Relaxed point defects in Fe3Ga2 (R-3m)

Each is one defect in a periodic cell, named by the atoms that it adds and removes. Nearby atoms may have rearranged, and its site needn't be the most stable one. Unless it was free, the lattice is the bulk crystal's, which may come from another functional.

One interstitial H atom (Fe24Ga16H, net moment 52.4 μB), relaxed in r2SCAN with the lattice free:
41
Lattice="0 -5.7794 12.6893 5.0051 2.8897 12.6893 0 0 19.034" pbc="T T T"
Ga 0.039 -0.02 1.989
Ga 0.04 -0.019 6.326
Ga 0.031 -2.91 8.334
Ga 2.538 1.423 8.334
Fe 1.274 -0.736 8.446
Fe 0.034 -1.452 10.603
Fe 1.274 0.693 10.594
Ga 0.03 -2.909 12.671
Ga 0.03 -0.025 12.722
Ga 2.538 1.423 12.656
Ga 2.538 -1.471 14.678
Fe 1.274 -3.627 14.799
Fe 0.034 -1.482 14.79
Fe 1.273 0.692 14.767
Fe 3.802 0.692 14.767
H 2.538 1.423 15.869
Fe 0.036 -4.342 16.947
Fe 1.274 -2.198 16.947
Fe 2.538 -0.038 16.97
Fe 3.802 2.153 16.97
Ga 0.031 -0.024 17.059
Ga 2.538 -1.473 19.015
Ga 0.04 -2.915 19.067
Ga 2.538 1.423 19.081
Fe 0.036 -4.372 21.135
Fe 1.3 -2.183 21.135
Fe 3.775 -2.183 21.135
Fe 2.538 -0.036 21.144
Fe 3.801 2.152 21.144
Fe 2.538 -2.898 23.283
Fe 1.3 -0.751 23.292
Fe 3.775 -0.751 23.292
Ga 0.039 -2.914 23.404
Ga 2.538 1.423 23.403
Ga 2.538 -1.461 25.411
Fe 2.538 -2.897 27.457
Fe 3.802 -0.736 27.48
Fe 3.801 0.693 29.628
Fe 1.273 -3.627 29.659
Ga 2.538 -1.463 29.749
Fe 3.801 -2.198 35.981

One interstitial N atom (Fe48Ga32N, net moment 104.5 μB), relaxed in r2SCAN with the lattice free:
81
Lattice="5.0094 8.6766 0 0 -17.3532 0 0 -28.922 -12.7006" pbc="T T T"
Ga 2.507 -27.477 -12.667
Ga 2.507 -33.262 -10.726
Ga 0.02 -28.913 -10.733
Ga 4.993 -28.913 -10.733
Ga 2.507 -24.606 -10.733
Fe 1.223 -22.434 -10.718
Fe 3.791 -22.434 -10.718
Fe 2.507 -20.21 -10.718
Fe 1.244 -35.423 -10.615
Fe 0.004 -33.274 -10.615
Fe 1.266 -31.088 -10.615
Fe 3.747 -31.088 -10.615
Fe 2.507 -28.934 -10.596
Fe 1.245 -26.749 -10.596
Fe 3.769 -26.749 -10.596
Fe 0 -24.598 -10.615
Fe 3.769 -18.07 -10.615
N 2.507 -21.693 -9.532
Fe 1.245 -33.99 -8.467
Fe 2.507 -31.804 -8.467
Fe 3.769 -16.637 -8.467
Fe 0 -36.141 -8.448
Fe 1.266 -29.651 -8.448
Fe 3.747 -29.651 -8.448
Fe 0.004 -27.464 -8.448
Fe 1.244 -25.316 -8.448
Fe 3.769 -25.316 -8.448
Ga 0.02 -31.826 -8.33
Ga 2.507 -27.477 -8.337
Fe 2.507 -23.176 -8.346
Fe 1.223 -20.951 -8.346
Fe 3.791 -20.951 -8.346
Ga 2.507 -18.779 -8.33
Ga 4.993 -14.473 -8.33
Ga 0.032 -28.906 -6.36
Ga 2.507 -24.62 -6.36
Ga 2.507 -15.908 -6.396
Ga 4.981 -11.552 -6.36
Ga 2.507 -21.693 -6.283
Ga 0.013 -17.348 -6.325
Ga 5 -17.348 -6.325
Ga 2.507 -13.029 -6.325
Ga 0.002 -23.139 -4.359
Ga 2.507 -18.801 -4.359
Ga 0.002 -14.462 -4.359
Ga 2.507 -10.124 -4.397
Fe 1.267 -16.624 -4.266
Fe 3.746 -16.624 -4.266
Fe 2.507 -14.477 -4.266
Fe 1.249 -12.283 -4.261
Fe 3.764 -12.283 -4.261
Fe 0.008 -10.134 -4.261
Fe 5.005 -10.134 -4.261
Fe 1.266 -7.955 -4.261
Fe 3.747 -7.955 -4.261
Fe 1.238 -20.96 -4.215
Fe 2.507 -5.805 -4.215
Fe 3.775 -3.607 -4.215
Fe 0.008 -21.683 -2.102
Fe 1.249 -19.534 -2.102
Fe 2.507 -17.34 -2.097
Fe 1.267 -15.193 -2.097
Fe 3.746 -15.193 -2.097
Fe 1.238 -10.856 -2.148
Fe 3.775 -10.856 -2.148
Fe 2.507 -8.659 -2.148
Fe 1.266 -6.508 -2.102
Fe 3.747 -6.508 -2.102
Fe 5.005 -4.33 -2.102
Fe 3.764 -2.181 -2.102
Ga 0.002 -17.355 -2.003
Ga 2.507 -13.016 -2.003
Ga 0.002 -8.678 -2.003
Ga 2.507 -4.34 -1.966
Ga 2.507 -10.124 -0.08
Ga 0.013 -14.469 -0.037
Ga 2.507 -7.197 -0.003
Ga 0.032 -2.911 -0.003
Ga 4.981 -2.911 -0.003
Ga 2.507 -1.434 -0.037
Ga 5 2.884 -0.037

One interstitial B atom (BFe48Ga32, net moment 104 μB), relaxed in r2SCAN with the lattice free:
81
Lattice="5.0109 8.6791 0 0 -17.3582 0 0 -28.9303 -12.724" pbc="T T T"
Ga 2.507 -27.485 -12.686
Fe 1.206 -22.45 -10.788
Fe 3.808 -22.45 -10.788
Fe 2.507 -20.197 -10.788
Ga 0.005 -37.612 -10.711
Ga 2.507 -33.271 -10.747
Ga 2.507 -24.589 -10.711
Ga 5.01 -20.254 -10.711
Fe 1.241 -35.429 -10.64
Fe 0.006 -33.289 -10.64
Fe 1.272 -31.095 -10.64
Fe 3.743 -31.095 -10.64
Fe 2.507 -28.942 -10.612
Fe 1.246 -26.757 -10.612
Fe 3.769 -26.757 -10.612
Fe 3.774 -18.071 -10.64
Fe 5.009 -15.931 -10.64
B 2.507 -21.699 -9.549
Fe 1.246 -33.999 -8.487
Fe 2.507 -31.815 -8.487
Fe 1.272 -29.661 -8.458
Fe 3.743 -29.661 -8.458
Fe 0.006 -27.467 -8.458
Fe 5.009 -27.467 -8.458
Fe 1.241 -25.327 -8.458
Fe 3.774 -25.327 -8.458
Fe 3.769 -16.641 -8.487
Ga 2.507 -27.485 -8.351
Ga 0.005 -23.144 -8.388
Ga 5.01 -23.144 -8.388
Ga 2.507 -18.809 -8.388
Fe 2.507 -23.201 -8.31
Fe 1.206 -20.948 -8.31
Fe 3.808 -20.948 -8.31
Ga 0.064 -28.896 -6.356
Ga 2.507 -24.664 -6.356
Ga 2.507 -15.913 -6.412
Ga 4.951 -11.537 -6.356
Ga 2.507 -21.699 -6.286
Ga 0.019 -17.349 -6.334
Ga 4.995 -17.349 -6.334
Ga 2.507 -13.04 -6.334
Ga 0.002 -23.146 -4.372
Ga 2.507 -18.806 -4.372
Ga 0.002 -14.466 -4.372
Ga 2.507 -10.127 -4.392
Fe 1.267 -16.629 -4.271
Fe 3.748 -16.629 -4.271
Fe 2.507 -14.481 -4.271
Fe 1.251 -12.289 -4.261
Fe 3.764 -12.289 -4.261
Fe 0.007 -10.134 -4.261
Fe 5.008 -10.134 -4.261
Fe 1.263 -7.957 -4.261
Fe 3.751 -7.957 -4.261
Fe 1.238 -20.966 -4.227
Fe 2.507 -5.806 -4.227
Fe 3.777 -3.608 -4.227
Fe 0.007 -21.692 -2.113
Fe 1.251 -19.537 -2.113
Fe 2.507 -17.345 -2.104
Fe 1.267 -15.197 -2.104
Fe 3.748 -15.197 -2.104
Fe 1.238 -10.86 -2.147
Fe 3.777 -10.86 -2.147
Fe 2.507 -8.661 -2.147
Fe 1.263 -6.51 -2.113
Fe 3.751 -6.51 -2.113
Fe 5.008 -4.333 -2.113
Fe 3.764 -2.179 -2.113
Ga 0.002 -17.359 -2.002
Ga 2.507 -13.02 -2.002
Ga 0.002 -8.68 -2.002
Ga 2.507 -4.341 -1.983
Ga 2.507 -10.127 -0.088
Ga 0.019 -14.477 -0.041
Ga 2.507 -7.162 -0.018
Ga 0.064 -2.93 -0.018
Ga 4.951 -2.93 -0.018
Ga 2.507 -1.428 -0.041
Ga 4.995 2.882 -0.041

One interstitial He atom (Fe48Ga32He, net moment 105.2 μB), relaxed in r2SCAN with the lattice free:
81
Lattice="4.9707 8.6096 0 0.1066 -17.2807 -0.1189 0.3261 -28.8869 -12.8904" pbc="T T T"
Ga 2.839 -36.091 -12.95
Ga 5.329 -31.779 -12.95
Ga 2.805 -27.457 -12.879
Ga 0.375 -37.533 -10.988
Ga 2.863 -33.23 -10.997
Fe 1.625 -35.382 -10.874
Fe 0.362 -33.242 -10.882
Fe 1.623 -31.058 -10.882
Fe 4.108 -31.081 -10.874
Ga 0.322 -28.889 -10.941
Ga 2.804 -24.59 -10.941
Fe 4.039 -22.429 -10.884
Fe 2.849 -28.936 -10.83
Fe 4.108 -26.755 -10.83
Fe 1.575 -26.746 -10.792
Fe 0.31 -24.596 -10.762
Fe 1.565 -22.419 -10.784
Fe 2.793 -20.291 -10.784
Fe 4.051 -18.117 -10.761
Ga 5.214 -23.108 -8.765
Fe 1.482 -33.889 -8.726
Fe 2.744 -31.704 -8.726
Fe 1.483 -29.553 -8.683
Fe 3.975 -29.579 -8.71
Fe 5.228 -27.409 -8.71
Fe 3.96 -25.264 -8.683
Fe 2.686 -23.071 -8.67
Fe 3.918 -20.937 -8.67
Fe 1.428 -25.245 -8.648
Fe 1.428 -20.922 -8.615
Fe 5.172 -18.76 -8.648
Fe 3.905 -16.613 -8.612
Ga 2.732 -27.414 -8.545
Ga 2.674 -18.773 -8.495
Ga 5.161 -14.466 -8.495
Ga 0.258 -28.847 -6.592
Ga 2.735 -24.556 -6.592
He 5.225 -23.114 -6.582
Ga 2.688 -21.649 -6.512
Ga 0.21 -20.218 -6.533
Ga 5.162 -17.338 -6.512
Ga 2.684 -15.907 -6.532
Ga 2.636 -13.001 -6.453
Ga 5.114 -8.71 -6.453
Ga 0.211 -23.09 -4.55
Ga 2.697 -18.783 -4.55
Ga 2.64 -10.142 -4.5
Fe 1.466 -20.944 -4.433
Fe 0.199 -18.796 -4.397
Fe 1.454 -16.62 -4.374
Fe 3.944 -16.635 -4.43
Fe 2.686 -14.486 -4.374
Fe 1.412 -12.293 -4.362
Fe 3.943 -12.311 -4.397
Fe 3.888 -8.003 -4.362
Ga 0.159 -14.449 -4.28
Fe 0.143 -10.148 -4.335
Fe 1.396 -7.977 -4.335
Fe 2.629 -5.852 -4.318
Fe 3.89 -3.668 -4.318
Fe 1.32 -19.439 -2.284
Fe 2.578 -17.265 -2.261
Fe 3.807 -15.137 -2.261
Fe 5.061 -12.96 -2.284
Fe 3.797 -10.81 -2.253
Fe 1.333 -15.127 -2.161
Fe 1.264 -10.801 -2.215
Fe 2.522 -8.621 -2.215
Fe 1.264 -6.475 -2.17
Fe 3.748 -6.498 -2.164
Fe 5.009 -4.314 -2.164
Fe 3.747 -2.174 -2.17
Ga 2.567 -12.966 -2.104
Ga 5.049 -8.667 -2.104
Ga 4.997 -0.023 -2.057
Ga 2.509 -4.327 -2.048
Ga 2.566 -10.1 -0.166
Ga 0.094 -14.412 -0.115
Ga 0.043 -5.778 -0.095
Ga 2.532 -1.466 -0.095
Ga 4.952 5.742 -0.039

One interstitial Be atom (BeFe48Ga32, net moment 107.6 μB), relaxed in r2SCAN with the lattice free:
81
Lattice="9.9482 -0.1644 -0.5041 -14.7798 -8.5344 1.0087 25.2705 14.5917 -14.313" pbc="T T T"
Ga 29.941 11.604 -14.425
Ga 25.319 11.589 -14.192
Be 22.263 11.322 -14.059
Ga 17.885 7.469 -13.696
Ga 12.924 7.443 -13.44
Ga 23.013 10.245 -12.123
Fe 25.509 10.228 -12.074
Fe 20.53 10.343 -11.879
Ga 18.015 10.396 -11.898
Fe 21.764 8.13 -11.827
Ga 15.583 6.043 -11.67
Fe 19.31 8.199 -11.729
Fe 16.869 3.845 -11.567
Fe 18.091 6.019 -11.562
Fe 16.797 8.249 -11.567
Fe 14.335 8.239 -11.475
Ga 10.599 6.115 -11.38
Fe 14.343 3.921 -11.289
Fe 13.108 6.062 -11.315
Fe 11.883 3.911 -11.211
Fe 9.369 3.968 -11.123
Fe 23.687 9.208 -9.884
Fe 21.176 9.275 -9.748
Fe 19.961 7.124 -9.615
Fe 18.71 9.282 -9.62
Fe 16.205 9.348 -9.463
Fe 16.298 4.924 -9.408
Fe 14.985 7.198 -9.371
Ga 17.493 7.138 -9.276
Fe 13.785 5.002 -9.202
Fe 12.569 2.857 -9.115
Fe 11.322 5.025 -9.105
Fe 8.818 5.083 -8.989
Ga 12.521 7.229 -9.03
Fe 7.595 2.944 -8.904
Ga 10.104 2.882 -8.81
Ga 5.131 2.95 -8.543
Ga 15.21 5.807 -7.272
Ga 12.791 1.48 -7.015
Ga 12.63 4.342 -7.019
Ga 10.225 5.898 -7.004
Ga 10.209 -0.012 -6.788
Ga 7.812 1.559 -6.785
Ga 7.667 4.421 -6.801
Ga 5.252 0.056 -6.532
Ga 10.338 3.017 -4.996
Fe 12.849 2.95 -4.928
Ga 5.365 3.098 -4.775
Fe 9.127 0.87 -4.688
Fe 7.873 3.035 -4.7
Fe 6.662 0.89 -4.603
Ga 2.958 -1.255 -4.526
Fe 5.473 -1.326 -4.396
Fe 4.16 0.948 -4.433
Ga -2.014 -1.176 -4.251
Fe 1.688 0.966 -4.34
Fe 1.736 -3.399 -4.19
Fe 0.493 -1.237 -4.184
Fe -0.734 -3.376 -4.055
Fe -3.241 -3.313 -3.891
Fe -5.705 -3.302 -3.808
Fe 11.054 1.882 -2.738
Fe 8.558 1.993 -2.594
Fe 7.319 -0.131 -2.518
Fe 6.082 2.007 -2.49
Fe 3.583 2.031 -2.329
Fe 6.125 -2.359 -2.237
Fe 3.632 -2.333 -2.24
Fe 2.345 -0.097 -2.236
Fe 1.133 -2.298 -2.075
Ga 4.862 -0.147 -2.134
Fe -0.036 -4.458 -1.977
Fe -1.335 -2.283 -1.922
Ga -0.123 -0.078 -1.906
Ga -2.493 -4.483 -1.68
Fe -5.015 -4.338 -1.676
Ga -7.488 -4.328 -1.416
Ga 7.654 -1.249 -0.389
Ga 2.483 -1.433 -0.108
Ga -4.809 -5.805 0.388
Ga -9.802 -5.679 0.645

One interstitial O atom (Fe48Ga32O, net moment 108.5 μB), relaxed in r2SCAN with the lattice free:
81
Lattice="5.1039 8.5653 0.5171 -0.0004 -17.1307 -1.0342 -0.0007 -29.2853 -14.4011" pbc="T T T"
Ga 0.01 -40.641 -15.074
Ga 2.552 -36.384 -14.801
Ga 2.552 -27.812 -14.303
Ga 5.094 -23.51 -14.04
Ga -0.001 -37.999 -13.047
Ga 2.552 -33.702 -12.799
Fe 1.238 -35.858 -12.703
Fe 1.307 -31.578 -12.455
Fe 3.798 -31.578 -12.455
Ga 0.002 -29.434 -12.53
Fe 2.552 -29.448 -12.354
Ga 2.553 -25.147 -12.283
Fe 1.248 -27.3 -12.195
Fe 3.857 -27.3 -12.195
Fe 0.007 -25.154 -12.098
Fe 5.099 -25.154 -12.098
Fe 1.311 -23.013 -11.918
Fe 3.794 -23.013 -11.918
Fe 2.553 -20.873 -11.794
Fe 3.867 -18.728 -11.669
Fe 1.211 -33.708 -10.494
Fe 2.552 -31.597 -10.335
Fe 1.304 -29.463 -10.233
Fe 3.801 -29.463 -10.233
Ga 0.003 -31.61 -10.146
Fe 0.05 -27.285 -10.094
Fe 5.055 -27.285 -10.094
Fe 1.257 -25.17 -9.979
Fe 3.848 -25.17 -9.979
Ga 2.552 -27.332 -9.894
Fe 2.553 -23.05 -9.804
Fe 1.26 -20.907 -9.698
Fe 3.846 -20.907 -9.698
Ga 2.553 -18.58 -9.497
Fe 3.894 -16.578 -9.46
Ga 5.102 -14.479 -9.112
O 2.553 -20.098 -8.364
Ga 0.17 -28.925 -8.086
Ga 2.553 -24.777 -7.852
Ga 2.553 -21.924 -7.556
Ga 0.015 -17.449 -7.361
Ga 5.09 -17.45 -7.361
Ga 2.553 -16.123 -7.351
Ga 2.553 -13.227 -7.097
Ga 4.935 -11.795 -7.052
Ga 2.553 -19.131 -5.631
Fe 1.223 -21.273 -5.469
Fe 0.015 -19.128 -5.404
Ga 0.008 -14.838 -5.301
Ga 5.097 -14.839 -5.301
Fe 1.319 -16.983 -5.25
Fe 3.787 -16.983 -5.25
Fe 2.553 -14.842 -5.136
Fe 1.253 -12.698 -4.967
Fe 3.853 -12.698 -4.967
Ga 2.553 -10.547 -5.035
Fe 1.308 -8.415 -4.72
Fe 3.798 -8.415 -4.72
Fe 2.553 -6.293 -4.576
Fe 3.882 -4.142 -4.435
Fe 5.091 -1.997 -4.369
Fe 0.006 -21.26 -3.365
Fe 1.243 -19.121 -3.294
Fe 2.553 -16.976 -3.127
Fe 1.309 -14.842 -3.014
Fe 3.797 -14.842 -3.014
Ga 0.002 -16.99 -2.948
Fe 1.251 -10.56 -2.758
Fe 3.855 -10.56 -2.759
Ga 2.553 -12.708 -2.679
Fe 2.553 -8.415 -2.593
Fe 1.31 -6.28 -2.488
Fe 3.796 -6.28 -2.488
Ga 0 -8.425 -2.431
Fe 5.1 -4.129 -2.331
Fe 3.863 -1.99 -2.26
Ga 2.553 -4.144 -2.149
Ga 2.553 -10.037 -0.642
Ga 0.004 -5.77 -0.39
Ga 5.102 -5.77 -0.39
Ga 2.553 -1.485 -0.143
